Relaxed structures from a DFT study of SiI3OH adsorbed on Si-terminated Mo3Si(110)

They can include metastable forms and reference structures, such as a clean host or a free molecule. Learned potentials proposed many of the starting structures, and made any amorphous part.

A slab (HI3Mo48OSi25), relaxed in rev-vdW-DF2 with the first 32 atoms held:
78
Lattice="11.9807 0 0 -3.9936 11.2955 0 0 0 25" pbc="T T F"
Si 5.99 0 6
Si 9.984 1.412 6
Si 1.997 2.824 6
Si 5.99 4.236 6
Si -1.997 5.648 6
Si 1.997 7.06 6
Si 5.99 8.472 6
Si -1.997 9.884 6
Mo 0.499 0.706 6.865
Mo 3.494 0.706 6.865
Mo -0.499 3.53 6.865
Mo 8.486 3.53 6.865
Mo 4.493 6.354 6.865
Mo 7.488 6.354 6.865
Mo 0.499 9.178 6.865
Mo 3.494 9.178 6.865
Mo 7.987 0.706 7.729
Mo 5.99 2.118 7.729
Mo 3.994 3.53 7.729
Mo 1.997 4.942 7.729
Mo 0 6.354 7.729
Mo -1.997 7.766 7.729
Mo 7.987 9.178 7.729
Mo 5.99 10.589 7.729
Mo 1.498 2.118 8.594
Mo 10.483 2.118 8.594
Mo 6.489 4.942 8.594
Mo 9.485 4.942 8.594
Mo 2.496 7.766 8.594
Mo 5.491 7.766 8.594
Mo -1.498 10.589 8.594
Mo 1.498 10.589 8.594
Si 11.974 0.009 9.447
Si 3.992 1.397 9.432
Si 7.998 2.821 9.448
Si -0.01 4.222 9.436
Si 4.003 5.66 9.436
Si 7.974 7.053 9.432
Si 0.009 8.485 9.436
Si 3.995 9.886 9.455
Mo 6.573 0.772 10.313
Mo 5.446 3.432 10.306
Mo 2.55 3.618 10.313
Mo 1.439 6.271 10.316
Mo -1.432 6.434 10.314
Mo -2.572 9.102 10.305
Mo 6.524 9.278 10.312
Mo 9.43 0.631 10.36
Mo 1.999 0.709 11.137
Mo 7.99 4.945 11.138
Mo 5.985 6.357 11.148
Mo 0.004 10.585 11.149
Mo 0.006 2.123 11.162
Mo 9.987 3.536 11.163
Mo 3.989 7.762 11.166
Mo 1.994 9.172 11.166
Mo 4.426 2.036 12.067
Mo 0.455 4.878 12.103
Mo 3.523 4.997 12.112
Mo 8.433 7.677 12.067
Mo -0.457 7.811 12.113
Mo 7.559 2.291 12.168
Mo 4.394 10.45 12.216
Mo 7.626 10.712 12.163
Si 6.026 0.105 12.664
Si 2.041 2.877 12.69
Si 5.906 4.205 12.655
Si -1.96 5.707 12.69
Si 1.952 6.997 12.694
Si 6.078 8.541 12.664
Si -1.999 9.794 12.655
Si 9.965 1.377 12.754
I 7.631 2.813 14.987
I -3.867 10.946 14.989
I 4.248 10.244 15.139
Si 9.736 1.145 15.18
O 10.051 1.674 16.723
H 10.844 1.307 17.15

A slab (HI3Mo48OSi25), relaxed in rev-vdW-DF2 with the first 32 atoms held:
78
Lattice="11.9807 0 0 -3.9936 11.2955 0 0 0 25" pbc="T T F"
Si 5.99 0 6
Si 9.984 1.412 6
Si 1.997 2.824 6
Si 5.99 4.236 6
Si -1.997 5.648 6
Si 1.997 7.06 6
Si 5.99 8.472 6
Si -1.997 9.884 6
Mo 0.499 0.706 6.865
Mo 3.494 0.706 6.865
Mo -0.499 3.53 6.865
Mo 8.486 3.53 6.865
Mo 4.493 6.354 6.865
Mo 7.488 6.354 6.865
Mo 0.499 9.178 6.865
Mo 3.494 9.178 6.865
Mo 7.987 0.706 7.729
Mo 5.99 2.118 7.729
Mo 3.994 3.53 7.729
Mo 1.997 4.942 7.729
Mo 0 6.354 7.729
Mo -1.997 7.766 7.729
Mo 7.987 9.178 7.729
Mo 5.99 10.589 7.729
Mo 1.498 2.118 8.594
Mo 10.483 2.118 8.594
Mo 6.489 4.942 8.594
Mo 9.485 4.942 8.594
Mo 2.496 7.766 8.594
Mo 5.491 7.766 8.594
Mo -1.498 10.589 8.594
Mo 1.498 10.589 8.594
Si 3.985 1.4 9.434
Si 7.997 2.838 9.438
Si -0.013 4.23 9.432
Si 4.004 5.662 9.437
Si 7.988 7.061 9.449
Si -0.009 8.48 9.444
Si 3.993 9.869 9.432
Si -3.983 11.29 9.444
Mo 9.441 0.609 10.307
Mo 6.544 0.795 10.311
Mo 5.434 3.449 10.316
Mo 2.562 3.611 10.311
Mo 1.421 6.28 10.307
Mo -1.465 6.455 10.317
Mo 6.574 9.241 10.317
Mo -2.557 9.091 10.365
Mo 0.002 2.122 11.137
Mo 9.979 3.53 11.145
Mo 3.995 7.761 11.144
Mo 2.001 9.181 11.137
Mo 1.999 0.716 11.157
Mo 7.986 4.946 11.174
Mo 5.995 6.354 11.173
Mo 0.009 10.595 11.158
Mo 4.449 2.056 12.102
Mo 7.519 2.173 12.111
Mo 0.447 4.852 12.064
Mo 3.536 4.989 12.111
Mo 4.426 10.51 12.064
Mo 8.397 7.641 12.249
Mo -0.354 7.897 12.162
Mo 7.564 10.769 12.163
Si 6.035 0.057 12.687
Si 9.902 1.381 12.663
Si 2.036 2.885 12.687
Si 5.944 4.17 12.693
Si -1.906 5.699 12.665
Si 1.995 6.972 12.663
Si 6.008 8.574 12.665
Si -2.001 9.875 12.725
O 8.556 7.863 14.484
I 0.055 8.087 14.976
I 7.606 11.218 14.976
H 8.129 7.276 15.136
Si -2.484 9.196 15.059
I -2.785 8.765 17.568
